Relaxed structures: Mo2As2O

Superlattices of Mo2As2O and Mo2P2O were built with (11-20) interfaces. Each has n planes of As and then n of P, and n was varied. Indices refer to the conventional cell of the ordered crystal (R-3m). Each stands free: its atoms and lattice relaxed, so the two kinds of layer share one in-plane lattice. The two pure crystals are given unstrained, in the same structure.

Mo2As2O (R-3m), relaxed in LDA (Quantum ESPRESSO):
{"group": "R-3m", "cell": {"a": 4.201, "c": 18.776}, "sites": [["As", "6c", 0, 0, 0.2614], ["Mo", "6c", 0, 0, 0.4002], ["O", "3b", 0, 0, 0.5]]}

Mo2As2O (R-3m), relaxed in BLYP (SIESTA):
{"group": "R-3m", "cell": {"a": 4.351, "c": 20.09}, "sites": [["As", "6c", 0, 0, 0.2671], ["Mo", "6c", 0, 0, 0.4053], ["O", "3b", 0, 0, 0.5]]}

Mo2AsPO (P2/m), 1 + 1 superlattice, unstable to distortion according to a learned potential, relaxed in LDA (Quantum ESPRESSO):
{"group": "P2/m", "cell": {"a": 6.912, "b": 3.087, "c": 8.345, "beta": 111.81}, "sites": [["As", "2n", 0.0327, 0.5, 0.8533], ["Mo", "2m", 0.1713, 0, 0.373], ["Mo", "2n", 0.3463, 0.5, 0.1432], ["O", "1c", 0, 0, 0.5], ["O", "1e", 0.5, 0.5, 0], ["P", "2m", 0.476, 0, 0.6416]]}

Mo2P2O (R-3m), relaxed in BLYP (SIESTA):
{"group": "R-3m", "cell": {"a": 4.15, "c": 19.458}, "sites": [["Mo", "6c", 0, 0, 0.4007], ["O", "3b", 0, 0, 0.5], ["P", "6c", 0, 0, 0.2677]]}
